Relaxed structures from a DFT study of interstitial H in amorphous Ga-Zn oxide (Ga:Zn = 5:1)

They can include metastable forms and reference structures, such as a clean host or a free molecule. Learned potentials proposed many of the starting structures, and made any amorphous part.

A periodic cell (Ga60HO102Zn12, charge +1), relaxed in HSE06:
175
Lattice="12.8269 0 0 0 12.8269 0 0 0 12.8269" pbc="T T T"
O 5.423 6.05 0.033
O 8.146 5.139 0.184
Ga 5.029 12.777 0.245
Ga 1.499 4.077 0.302
O 2.405 8.745 0.278
Ga 6.375 4.551 0.469
Ga 8.448 9.196 0.544
O 10.276 8.83 0.642
O 6.709 2.756 0.686
Ga 1.235 11.716 0.817
Ga 3.825 9.793 0.856
O 12.809 10.324 0.866
O 11.262 1.027 0.982
O 12.498 4.839 0.977
O 12.733 7.626 1.122
Ga 5.846 7.442 1.27
Ga 10.979 10.444 1.316
O 3.75 0.748 1.391
Ga 0.199 1.793 1.42
O 2.188 5.54 1.358
Ga 3.559 2.537 1.459
O 6.343 12.554 1.499
Ga 1.151 9 1.606
O 2.404 10.769 1.845
O 9.189 10.784 1.825
Ga 8.706 4.818 1.911
O 7.4 8.313 1.85
Zn 7.152 1.404 2.022
O 1.796 2.924 1.976
Ga 0.614 6.244 2.071
O 0.872 0.176 2.173
O 4.547 3.862 2.34
Ga 11.369 4.379 2.392
O 6.948 5.023 2.4
O 10.101 5.915 2.393
O 4.801 9.664 2.438
Ga 10.435 1.618 2.521
O 9.676 3.37 2.507
Ga 3.563 5.487 2.529
O 4.763 6.826 2.618
O 12.087 2.696 2.799
Zn 5.809 11.256 2.751
O 8.817 0.774 3.029
O 1.551 7.766 3.031
O 11.678 10.654 3.149
Zn 2.716 0.195 3.283
Ga 8.809 11.763 3.312
O 12.445 5.54 3.541
Ga 12.642 12.156 3.538
Ga 5.991 3.983 3.589
Ga 7.733 8.906 3.591
O 6.868 2.405 3.674
Zn 4.7 8.35 3.823
O 7.315 10.736 3.841
O 11.363 0.574 3.87
Ga 10.592 6.846 3.905
H 3.792 10.969 3.868
Zn 1.806 3.418 3.954
O 9.435 8.388 4.019
O 4.24 11.8 4.093
O 2.893 5.108 4.234
O 2.95 1.859 4.321
O 11.868 8.133 4.273
Ga 10.77 9.683 4.524
Ga 0.778 7.699 4.697
O 6.48 8.174 4.686
O 1.214 12.154 4.701
Ga 8.303 1.883 4.768
O 9.642 11.172 4.841
Ga 11.888 1.973 4.983
O 0.285 3.334 5.149
O 5.555 4.783 5.236
O 10.095 2.484 5.34
O 3.686 7.688 5.282
O 10.519 5.643 5.362
Ga 3.97 5.865 5.527
O 7.947 0.297 5.629
Ga 12.342 4.986 5.61
O 1.356 9.11 5.793
Ga 4.838 11.8 5.914
Ga 3.457 1.76 6.043
O 0.676 6.385 6.007
Ga 8.199 11.269 6.081
O 7.566 2.917 6.22
O 4.96 0.755 6.252
O 12.17 0.77 6.442
Ga 7.023 8.005 6.415
O 11.251 9.794 6.375
Ga 0.929 12.667 6.429
Ga 3.103 8.953 6.501
O 7.682 6.254 6.585
O 8.381 9.247 6.622
Ga 6.89 4.542 6.66
O 6.411 11.152 6.662
O 3.877 10.54 6.765
Zn 6.747 1.213 6.907
Ga 9.532 5.945 6.944
Ga 0.127 9.725 7
Zn 10.565 0.061 7.116
O 2.288 0.787 7.125
Ga 10.069 3.07 7.099
O 11.733 4.03 7.244
O 3.23 3.062 7.34
O 4.101 5.92 7.369
Ga 9.986 8.899 7.455
O 5.682 8.472 7.614
O 9.266 11.637 7.599
O 0.804 11.294 7.651
O 9.076 4.399 7.839
Zn 1.105 7.09 7.827
O 10.389 7.209 7.8
O 2.832 8.112 8.108
O 9.908 1.591 8.167
Ga 4.156 4.317 8.224
Ga 5.792 10.301 8.211
O 6.034 4.227 8.312
O 0.037 8.646 8.448
Ga 4.481 7.469 8.639
O 6.951 0.824 8.739
Ga 2.348 1.78 8.725
Ga 12.628 4.123 8.86
O 1.011 5.515 8.856
O 10.095 9.518 9.243
Ga 8.859 10.908 9.225
O 7.266 10.086 9.33
O 4.793 11.475 9.301
Ga 8.622 1.09 9.376
O 0.916 2.76 9.492
Ga 1.187 11.468 9.49
Zn 5.356 0.456 9.723
O 1.505 0.397 9.774
O 3.914 1.799 9.776
Zn 9.454 4.107 9.834
Ga 11.821 9.263 9.816
O 3.471 4.434 9.937
Ga 6.494 5.009 9.953
O 5.374 6.478 9.964
O 11.334 4.266 10.12
O 12.28 11.063 10.053
O 8.197 5.541 10.235
O 4.872 8.907 10.285
O 9.021 12.34 10.347
Ga 2.018 5.513 10.375
O 2.212 10.266 10.393
O 8.49 2.498 10.56
Ga 4.004 10.516 10.639
Ga 0.501 1.523 10.935
O 2.829 7.061 10.904
O 11.487 1.019 10.98
Ga 4.205 3.103 11.035
Zn 6.815 9.227 11.005
O 5.972 3.737 11.238
O 12.496 8.402 11.243
Zn 1.631 8.585 11.333
Ga 4.579 7.286 11.515
Ga 11.857 12.087 11.518
O 5.784 0.878 11.648
O 0.825 4.972 11.624
Ga 8.77 6.35 11.78
Ga 7.222 2.086 11.871
Ga 11.709 4.709 11.929
O 10.625 6.312 11.961
O 7.969 7.962 11.979
Ga 8.784 11.99 12.221
O 0.706 12.552 12.151
Ga 10.379 1.794 12.312
O 7.702 10.543 12.316
O 4.247 11.198 12.401
O 0.632 2.439 12.546
O 10.54 11.411 12.52
O 3.321 3.338 12.613
O 10.468 3.539 12.587
Ga 11.498 7.757 12.646
O 8.68 0.951 12.678
O 5.095 8.549 12.822

A periodic cell (Ga60HO102Zn12, charge -1), relaxed in r2SCAN:
175
Lattice="12.8269 0 0 0 12.8269 0 0 0 12.8269" pbc="T T T"
Ga 5.076 12.795 0.139
O 5.289 6.03 0.246
Ga 1.483 4.138 0.289
O 2.396 8.845 0.281
O 7.954 5.203 0.46
Ga 8.461 9.216 0.502
O 10.301 8.869 0.604
O 6.607 2.756 0.707
Ga 3.827 9.909 0.731
Ga 1.297 11.846 0.837
O 3.671 0.841 0.913
O 11.233 1.117 0.911
O 0.061 10.394 0.877
Ga 6.169 4.552 0.978
O 12.485 4.847 0.994
O 12.698 7.611 1.102
Ga 3.51 2.553 1.34
O 2.167 5.615 1.328
Ga 5.731 7.769 1.312
Ga 10.989 10.484 1.274
Ga 0.182 1.832 1.444
Ga 1.079 8.977 1.565
O 6.205 12.511 1.565
O 7.462 8.31 1.824
O 9.181 10.837 1.775
O 2.559 10.97 1.874
Zn 7.02 1.377 2.029
O 1.802 2.941 2.024
O 4.532 3.962 2.149
Ga 0.591 6.242 2.092
O 5.01 9.534 2.088
O 0.716 0.181 2.17
Ga 8.545 4.817 2.174
Ga 11.276 4.371 2.341
Ga 10.33 1.593 2.434
O 9.595 3.338 2.539
Ga 3.599 5.658 2.453
O 10.029 5.886 2.458
O 4.733 7.025 2.67
O 12.021 2.711 2.83
O 6.827 4.798 2.777
Zn 5.695 11.239 2.863
O 8.721 0.77 3.02
O 1.546 7.825 3.002
O 11.619 10.605 3.089
Ga 8.799 11.757 3.301
O 12.4 5.553 3.532
Ga 12.512 12.155 3.496
Ga 7.759 8.897 3.568
Zn 2.754 11.935 3.646
O 11.228 0.569 3.804
O 6.679 2.194 3.762
O 7.329 10.73 3.847
Ga 5.533 3.634 3.873
Ga 10.657 6.825 3.926
Zn 4.651 8.689 3.875
Zn 2.049 3.523 3.986
O 9.468 8.365 3.991
O 2.871 5.359 4.148
O 11.92 8.137 4.284
O 4.378 10.942 4.305
H 3 0.546 4.367
O 3.837 2.791 4.453
Ga 10.778 9.66 4.518
O 6.466 8.212 4.645
Ga 8.272 1.909 4.74
Ga 0.85 7.738 4.71
Ga 11.891 2.05 4.818
O 9.656 11.163 4.838
O 0.943 11.804 4.763
O 0.429 3.327 5.08
O 10.102 2.564 5.296
O 5.506 4.871 5.328
O 3.69 7.816 5.289
O 10.592 5.632 5.389
Ga 3.978 5.993 5.507
Ga 12.433 4.968 5.571
O 8.24 0.337 5.777
O 1.396 9.126 5.837
Ga 3.591 1.667 5.873
O 0.734 6.39 5.991
Ga 4.885 11.593 5.95
Ga 8.216 11.137 6.117
O 5.026 0.576 6.239
O 7.522 2.932 6.181
O 12.057 0.819 6.29
Ga 7.036 7.966 6.362
O 11.248 9.759 6.366
Ga 0.806 12.713 6.373
O 7.769 6.24 6.51
Ga 6.893 4.58 6.61
Ga 3.128 8.984 6.598
O 8.438 9.166 6.577
Zn 10.239 0.17 6.71
O 6.477 11.071 6.748
O 2.211 0.876 6.927
Zn 6.774 1.157 6.884
Ga 9.588 5.942 6.949
Ga 0.125 9.783 6.977
Ga 10.153 3.07 7.086
O 3.953 10.497 7.101
O 11.823 4.006 7.209
O 3.41 2.907 7.385
O 3.983 5.96 7.371
Ga 10.011 8.886 7.496
O 5.722 8.346 7.569
O 0.781 11.354 7.633
O 9.303 11.551 7.602
Zn 1.097 7.128 7.812
O 10.438 7.191 7.846
O 9.146 4.39 7.854
O 9.955 1.579 8.122
Ga 4.173 4.335 8.14
O 2.791 8.103 8.176
O 6.057 4.344 8.277
Ga 5.723 10.204 8.317
O 0.047 8.703 8.443
Ga 2.397 1.77 8.634
O 7.019 1.029 8.743
Ga 4.479 7.509 8.699
O 0.974 5.556 8.845
Ga 12.654 4.114 8.856
Ga 8.853 10.906 9.25
O 10.096 9.497 9.288
O 4.867 11.643 9.307
Ga 8.708 1.121 9.382
O 7.287 10.035 9.367
O 1.004 2.816 9.5
Ga 1.151 11.493 9.461
O 1.46 0.428 9.672
Zn 5.442 0.571 9.712
Zn 9.474 4.141 9.825
Ga 11.832 9.289 9.828
O 3.85 1.725 9.873
O 3.488 4.484 9.876
O 4.871 9.085 9.909
Ga 6.487 4.983 9.971
O 11.354 4.241 10.122
O 5.406 6.504 10.053
O 12.271 11.086 10.084
Ga 2.002 5.509 10.343
O 8.183 5.464 10.38
O 2.192 10.296 10.366
O 9.038 12.362 10.357
Ga 3.99 10.617 10.508
O 8.686 2.478 10.673
Ga 0.551 1.561 10.928
O 2.831 7.043 10.95
O 11.507 1.097 10.955
Ga 4.15 3.13 10.99
Zn 6.724 9.17 11.027
O 5.964 3.585 11.081
O 12.527 8.385 11.234
Zn 1.669 8.614 11.297
Ga 11.855 12.171 11.513
O 6.023 0.761 11.599
O 0.787 5.045 11.617
Ga 4.549 7.002 11.648
Ga 7.211 2.182 11.877
Ga 11.692 4.729 11.929
Ga 8.67 6.265 11.972
O 10.562 6.295 12
O 7.988 7.952 11.973
O 0.738 12.606 12.119
Ga 10.298 1.88 12.227
Ga 8.752 12.034 12.241
O 7.696 10.558 12.292
O 4.264 11.216 12.283
O 3.269 3.512 12.546
O 5.131 8.544 12.513
O 10.55 11.454 12.505
O 0.639 2.487 12.559
Ga 11.471 7.749 12.602
O 10.442 3.611 12.651
O 8.663 0.981 12.758

A periodic cell (Ga60HO102Zn12, charge -1), relaxed in HSE06:
175
Lattice="12.8269 0 0 0 12.8269 0 0 0 12.8269" pbc="T T T"
Ga 5.08 12.797 0.136
O 5.295 6.025 0.24
Ga 1.471 4.129 0.291
O 2.389 8.87 0.283
O 7.959 5.225 0.471
Ga 8.468 9.222 0.502
O 10.309 8.876 0.589
O 6.633 2.768 0.697
Ga 3.821 9.926 0.737
O 3.693 0.863 0.902
O 11.235 1.133 0.934
O 0.062 10.387 0.913
Ga 1.288 11.841 0.852
Ga 6.181 4.557 0.977
O 12.47 4.832 0.996
O 12.702 7.591 1.079
Ga 3.505 2.563 1.332
O 2.155 5.597 1.341
Ga 5.728 7.775 1.302
Ga 10.987 10.48 1.283
Ga 0.183 1.835 1.461
Ga 1.068 8.953 1.555
O 6.197 12.52 1.566
O 7.454 8.323 1.815
O 9.184 10.813 1.786
O 2.581 11.005 1.862
Zn 7.021 1.382 2.028
O 1.803 2.936 2.028
O 4.534 3.957 2.149
Ga 0.582 6.232 2.088
O 5.001 9.531 2.085
O 0.702 0.178 2.176
Ga 8.55 4.816 2.174
Ga 11.283 4.377 2.366
Ga 3.6 5.648 2.448
Ga 10.336 1.601 2.457
O 9.61 3.345 2.525
O 10.026 5.88 2.486
O 4.728 7.02 2.648
O 12.025 2.717 2.845
O 6.832 4.787 2.771
Zn 5.699 11.233 2.857
O 8.729 0.766 3.019
O 1.521 7.823 2.999
O 11.602 10.625 3.098
Ga 8.797 11.755 3.296
O 12.399 5.559 3.532
Ga 12.508 12.161 3.509
Ga 7.763 8.9 3.558
Zn 2.754 11.943 3.655
O 11.236 0.583 3.818
O 6.692 2.203 3.76
O 7.331 10.727 3.834
Ga 5.534 3.629 3.873
Ga 10.649 6.83 3.939
Zn 4.666 8.667 3.867
Zn 2.056 3.521 3.993
O 9.465 8.367 3.993
O 2.886 5.354 4.146
O 11.911 8.142 4.275
O 4.379 10.965 4.303
H 2.969 0.576 4.377
O 3.844 2.792 4.474
Ga 10.77 9.664 4.515
O 6.482 8.208 4.641
Ga 0.833 7.743 4.707
Ga 8.267 1.909 4.752
Ga 11.891 2.058 4.834
O 9.643 11.159 4.834
O 0.935 11.811 4.774
O 0.422 3.339 5.08
O 10.098 2.569 5.303
O 5.515 4.875 5.316
O 3.707 7.813 5.29
O 10.6 5.642 5.401
Ga 3.987 5.99 5.502
Ga 12.433 4.971 5.581
O 8.239 0.339 5.776
O 1.4 9.117 5.839
Ga 3.59 1.668 5.89
Ga 4.887 11.587 5.949
O 0.726 6.397 5.985
Ga 8.217 11.136 6.116
O 5.015 0.568 6.238
O 7.508 2.934 6.182
O 12.059 0.824 6.295
Ga 7.046 7.964 6.357
O 11.256 9.754 6.356
Ga 0.805 12.72 6.381
O 7.769 6.235 6.51
Ga 6.884 4.581 6.608
Ga 3.132 8.972 6.595
O 8.441 9.165 6.573
Zn 10.233 0.179 6.715
O 6.48 11.065 6.739
O 2.201 0.887 6.94
Zn 6.766 1.154 6.879
Ga 9.584 5.941 6.954
Ga 0.131 9.788 6.972
Ga 10.16 3.073 7.093
O 3.968 10.478 7.092
O 11.83 4 7.212
O 3.414 2.902 7.402
O 3.987 5.951 7.359
Ga 10.015 8.893 7.486
O 5.74 8.341 7.571
O 0.778 11.356 7.637
O 9.309 11.544 7.59
Zn 1.101 7.121 7.812
O 10.418 7.199 7.845
O 9.156 4.39 7.853
O 9.943 1.584 8.121
Ga 4.166 4.338 8.144
O 2.806 8.086 8.168
O 6.049 4.353 8.275
Ga 5.731 10.202 8.312
O 0.047 8.703 8.43
Ga 2.391 1.772 8.645
O 7.011 0.995 8.733
Ga 4.495 7.512 8.693
Ga 12.654 4.116 8.86
O 0.972 5.556 8.857
Ga 8.859 10.906 9.235
O 10.108 9.508 9.272
O 4.87 11.63 9.305
Ga 8.691 1.121 9.375
O 7.295 10.039 9.359
O 0.989 2.805 9.501
Ga 1.157 11.495 9.464
O 1.46 0.427 9.688
Zn 5.432 0.564 9.717
Zn 9.466 4.139 9.836
Ga 11.838 9.287 9.815
O 3.841 1.728 9.881
O 3.472 4.482 9.874
O 4.883 9.08 9.907
Ga 6.478 4.981 9.972
O 11.35 4.265 10.11
O 5.387 6.495 10.051
O 12.284 11.077 10.091
O 9.047 12.359 10.338
Ga 1.995 5.509 10.355
O 8.168 5.464 10.388
O 2.205 10.297 10.355
Ga 4.001 10.606 10.508
O 8.638 2.484 10.639
Ga 0.549 1.556 10.936
O 11.514 1.084 10.972
Ga 4.138 3.135 10.99
O 2.821 7.032 10.977
Zn 6.744 9.172 11.019
O 5.945 3.59 11.078
O 12.523 8.39 11.226
Zn 1.673 8.62 11.297
Ga 11.867 12.159 11.516
O 6.024 0.766 11.6
O 0.777 5.028 11.62
Ga 4.546 6.997 11.649
Ga 7.207 2.186 11.865
Ga 11.682 4.729 11.922
Ga 8.669 6.27 11.97
O 10.559 6.296 12.002
O 7.999 7.958 11.974
O 0.74 12.587 12.128
Ga 10.317 1.863 12.248
Ga 8.768 12.036 12.214
O 7.719 10.562 12.285
O 4.281 11.211 12.278
O 3.253 3.514 12.543
O 5.122 8.536 12.512
O 10.56 11.47 12.523
O 0.642 2.47 12.57
O 10.425 3.603 12.596
Ga 11.469 7.75 12.589
O 8.677 0.977 12.725

A periodic cell (Ga60HO102Zn12, charge -1), relaxed in r2SCAN:
175
Lattice="12.8269 0 0 0 12.8269 0 0 0 12.8269" pbc="T T T"
O 5.397 6.016 0.077
Ga 4.823 12.707 0.104
Ga 1.605 4.012 0.336
O 8.003 5.268 0.32
O 2.437 8.775 0.268
O 3.048 0.302 0.529
Ga 8.489 9.233 0.522
O 10.318 8.861 0.635
Ga 1.476 11.977 0.737
O 6.856 2.843 0.771
Ga 3.923 9.723 0.782
O 0.07 10.459 0.766
O 11.14 1.125 0.924
Ga 6.212 4.561 0.891
O 12.491 4.856 1.036
O 12.773 7.674 1.087
Ga 5.905 7.476 1.249
Ga 11.056 10.49 1.244
Ga 0.108 1.81 1.416
Ga 3.501 2.023 1.45
O 2.212 5.537 1.369
O 6.023 12.575 1.498
Ga 1.142 9.111 1.575
O 7.458 8.333 1.83
O 9.224 10.832 1.792
Ga 8.746 4.852 1.929
O 1.754 2.856 1.974
Ga 0.643 6.28 2.048
O 2.351 10.72 1.951
O 0.7 0.178 2.123
Zn 6.656 1.444 2.105
O 4.791 4.14 2.26
O 4.879 9.664 2.345
Ga 10.256 1.625 2.441
O 10.169 5.944 2.403
Ga 11.391 4.399 2.462
Ga 3.622 5.56 2.505
O 9.66 3.406 2.597
O 4.75 6.974 2.578
O 7.103 5.137 2.678
O 12.039 2.681 2.875
Zn 5.629 11.353 2.897
O 8.626 0.82 3.016
O 1.562 7.821 3.01
O 11.701 10.597 3.092
Ga 8.775 11.808 3.261
Ga 12.503 12.205 3.44
O 12.54 5.537 3.574
Ga 7.713 8.956 3.566
Zn 2.576 11.595 3.64
Ga 5.998 4.083 3.714
O 11.164 0.557 3.798
H 3.725 1.829 3.784
O 6.708 2.403 3.794
Zn 1.773 3.528 3.85
Zn 4.651 8.458 3.812
O 7.288 10.791 3.831
Ga 10.578 6.873 3.929
O 9.422 8.41 4.008
O 2.913 5.18 4.208
O 11.879 8.13 4.289
O 4.316 11.864 4.256
O 3.137 2.183 4.489
Ga 10.774 9.695 4.482
Ga 8.281 1.941 4.738
Ga 0.812 7.716 4.683
O 6.456 8.219 4.66
O 1.02 12.033 4.718
Ga 11.85 2.041 4.816
O 9.635 11.187 4.792
O 0.339 3.338 5.151
O 10.089 2.566 5.322
O 3.697 7.739 5.294
O 5.519 4.838 5.356
O 10.557 5.644 5.364
Ga 12.409 5.004 5.612
Ga 3.925 5.907 5.576
O 8.213 0.376 5.779
O 1.395 9.168 5.755
O 0.732 6.421 6.028
Ga 4.853 11.838 5.979
Ga 8.202 11.197 6.059
Ga 3.558 1.809 6.207
O 7.581 2.961 6.233
O 12.04 0.812 6.294
O 11.252 9.812 6.332
Ga 7.016 7.988 6.378
Ga 0.796 12.75 6.425
O 5.022 0.786 6.491
Ga 3.123 8.993 6.531
O 7.721 6.261 6.574
O 8.385 9.222 6.576
Zn 10.23 0.19 6.728
Ga 6.895 4.572 6.71
O 6.452 11.198 6.687
Ga 9.571 5.958 6.949
O 3.953 10.541 6.911
Zn 6.864 1.251 6.985
Ga 0.131 9.765 6.953
O 2.211 0.855 7.062
Ga 10.129 3.101 7.106
O 11.78 4.079 7.267
O 3.19 3.12 7.436
O 4.044 5.953 7.431
Ga 9.996 8.937 7.438
O 5.697 8.442 7.59
O 0.793 11.338 7.613
O 9.292 11.551 7.563
O 10.44 7.243 7.768
O 9.125 4.424 7.877
Zn 1.125 7.124 7.861
O 9.918 1.595 8.123
O 2.819 8.153 8.129
Ga 5.773 10.285 8.198
O 6.039 4.242 8.34
Ga 4.16 4.36 8.309
O 0.04 8.691 8.413
Ga 2.306 1.795 8.742
Ga 4.482 7.512 8.691
O 7.027 0.902 8.823
Ga 12.646 4.154 8.903
O 1.029 5.55 8.898
O 10.069 9.489 9.249
Ga 8.844 10.906 9.21
O 7.247 10.074 9.342
O 4.82 11.51 9.295
Ga 8.726 1.114 9.43
Ga 1.128 11.483 9.466
O 0.924 2.802 9.555
O 1.421 0.414 9.704
Zn 5.392 0.478 9.718
O 3.887 1.748 9.755
Ga 11.809 9.27 9.798
Zn 9.498 4.144 9.871
O 3.494 4.417 10.031
Ga 6.502 4.949 10.028
O 5.4 6.441 9.989
O 12.227 11.076 10.027
O 11.369 4.277 10.185
O 4.84 8.876 10.161
O 8.201 5.513 10.3
O 2.16 10.265 10.349
O 9.047 12.325 10.345
Ga 2.029 5.493 10.43
Ga 3.965 10.475 10.528
O 8.649 2.495 10.671
O 11.391 1.09 10.928
O 2.843 7.068 10.909
Ga 0.456 1.517 10.976
Zn 6.762 9.235 11.039
Ga 4.195 2.988 11.087
O 5.985 3.575 11.156
O 12.507 8.374 11.201
Zn 1.631 8.593 11.337
Ga 4.595 7.176 11.536
Ga 11.77 12.146 11.464
O 5.737 0.907 11.657
O 0.858 5.006 11.711
Ga 7.179 2.14 11.919
Ga 8.743 6.333 11.86
Ga 11.739 4.694 12.021
O 10.614 6.304 12.001
O 8.017 7.998 11.953
O 0.591 12.655 12.08
Ga 10.238 1.894 12.221
Ga 8.741 12.008 12.227
O 7.662 10.56 12.326
O 4.345 11.009 12.278
O 0.498 2.523 12.548
O 10.5 11.407 12.474
Ga 11.508 7.758 12.627
O 8.602 0.945 12.686
O 3.31 3.208 12.66
O 10.379 3.627 12.65
O 5.202 8.518 12.706

A periodic cell (Ga60HO102Zn12, charge -1), relaxed in HSE06:
175
Lattice="12.8269 0 0 0 12.8269 0 0 0 12.8269" pbc="T T T"
O 5.443 6.037 0.072
Ga 4.826 12.666 0.07
Ga 1.591 4.011 0.342
O 8.037 5.256 0.336
O 2.419 8.783 0.266
O 3.061 0.306 0.528
Ga 8.496 9.245 0.522
O 10.323 8.875 0.621
Ga 1.488 11.981 0.748
O 6.777 2.849 0.781
Ga 3.91 9.715 0.772
O 0.061 10.464 0.789
Ga 6.248 4.592 0.909
O 11.16 1.13 0.966
O 12.509 4.846 1.026
O 12.774 7.669 1.08
Ga 5.898 7.511 1.239
Ga 11.05 10.496 1.256
Ga 0.122 1.805 1.44
Ga 3.475 2.019 1.392
O 2.213 5.523 1.386
O 5.974 12.594 1.489
Ga 1.132 9.112 1.57
O 7.453 8.353 1.822
O 9.228 10.82 1.808
Ga 8.787 4.858 1.943
O 2.35 10.722 1.944
O 1.801 2.839 1.981
Ga 0.649 6.287 2.044
O 0.728 0.176 2.134
Zn 5.874 1.639 2.107
O 4.839 4.214 2.286
O 4.871 9.662 2.325
O 10.204 5.954 2.408
Ga 10.291 1.634 2.489
Ga 11.43 4.404 2.471
Ga 3.629 5.577 2.514
O 9.725 3.425 2.582
O 4.744 6.997 2.558
O 7.162 5.147 2.705
O 12.091 2.696 2.888
Zn 5.642 11.349 2.865
O 1.545 7.833 3.008
O 8.72 0.828 3.093
O 11.698 10.614 3.103
Ga 8.77 11.825 3.257
Ga 12.537 12.199 3.451
O 12.577 5.534 3.569
Ga 7.725 8.976 3.555
Zn 2.588 11.569 3.649
Ga 6.046 4.117 3.736
O 11.249 0.577 3.825
H 3.745 1.871 3.828
O 6.632 2.39 3.77
Zn 4.684 8.459 3.81
O 7.289 10.799 3.805
Zn 1.774 3.54 3.865
Ga 10.57 6.888 3.931
O 9.424 8.418 4.004
O 2.937 5.182 4.216
O 4.329 11.835 4.247
O 11.873 8.136 4.281
O 3.11 2.158 4.506
Ga 10.769 9.706 4.481
Ga 8.227 1.885 4.676
Ga 0.796 7.715 4.68
O 6.481 8.232 4.654
O 1.039 12.018 4.737
O 9.623 11.182 4.787
Ga 11.864 2.045 4.86
O 0.339 3.353 5.171
O 10.089 2.541 5.325
O 3.721 7.744 5.294
O 5.551 4.872 5.362
O 10.567 5.66 5.363
Ga 12.403 5.011 5.622
Ga 3.953 5.917 5.574
O 8.185 0.367 5.785
O 1.396 9.15 5.764
O 0.72 6.426 6.025
Ga 4.865 11.818 5.965
Ga 8.213 11.208 6.064
Ga 3.546 1.787 6.221
O 7.57 2.962 6.173
O 12.053 0.816 6.332
O 11.261 9.802 6.327
Ga 7.034 7.993 6.369
Ga 0.794 12.738 6.439
O 5.01 0.767 6.466
Ga 3.127 8.982 6.531
O 7.736 6.27 6.562
O 8.396 9.226 6.578
Zn 10.22 0.223 6.744
Ga 6.932 4.573 6.714
O 6.456 11.173 6.671
Ga 9.577 5.963 6.949
O 3.958 10.528 6.893
Zn 6.849 1.268 6.966
Ga 0.134 9.758 6.953
O 2.197 0.857 7.078
Ga 10.101 3.104 7.089
O 11.756 4.084 7.268
O 4.044 5.944 7.424
Ga 10.002 8.94 7.434
O 3.216 3.096 7.452
O 5.716 8.435 7.587
O 0.791 11.326 7.621
O 9.306 11.555 7.557
O 10.429 7.247 7.774
O 9.095 4.427 7.851
Zn 1.127 7.114 7.86
O 9.884 1.619 8.134
O 2.835 8.133 8.123
Ga 5.793 10.277 8.189
O 6.049 4.25 8.328
Ga 4.173 4.358 8.3
O 0.039 8.683 8.41
Ga 4.502 7.501 8.677
O 7.006 0.883 8.795
Ga 2.299 1.791 8.756
Ga 12.636 4.148 8.898
O 1.022 5.541 8.9
O 10.082 9.502 9.238
Ga 8.856 10.915 9.198
O 7.265 10.072 9.33
O 4.833 11.484 9.291
Ga 8.685 1.126 9.434
Ga 1.127 11.477 9.471
O 0.905 2.788 9.552
O 1.412 0.407 9.712
Zn 5.386 0.47 9.718
O 3.865 1.73 9.781
Ga 11.814 9.262 9.793
Zn 9.483 4.124 9.88
O 3.483 4.407 10.01
Ga 6.503 4.932 10.03
O 5.391 6.418 9.98
O 12.238 11.06 10.046
O 11.358 4.306 10.167
O 4.853 8.853 10.152
O 8.194 5.509 10.313
O 2.166 10.247 10.322
O 9.034 12.331 10.33
Ga 2.026 5.484 10.424
Ga 3.967 10.445 10.504
O 8.579 2.507 10.651
O 2.842 7.046 10.933
O 11.41 1.071 10.96
Ga 0.461 1.506 10.988
Zn 6.795 9.23 11.022
Ga 4.189 2.999 11.076
O 5.967 3.562 11.137
O 12.5 8.37 11.199
Zn 1.631 8.583 11.332
Ga 4.603 7.169 11.525
Ga 11.792 12.127 11.482
O 5.753 0.876 11.652
O 0.858 4.978 11.7
Ga 8.743 6.329 11.866
Ga 7.174 2.129 11.963
Ga 11.736 4.699 12.004
O 10.614 6.305 12.013
O 8.026 7.996 11.962
O 0.615 12.63 12.083
Ga 8.748 12.02 12.209
Ga 10.271 1.868 12.261
O 7.681 10.566 12.319
O 4.303 10.993 12.255
O 10.503 11.431 12.493
O 0.524 2.492 12.57
O 3.292 3.205 12.644
O 10.395 3.611 12.605
Ga 11.506 7.761 12.628
O 8.63 0.954 12.658
O 5.181 8.52 12.692
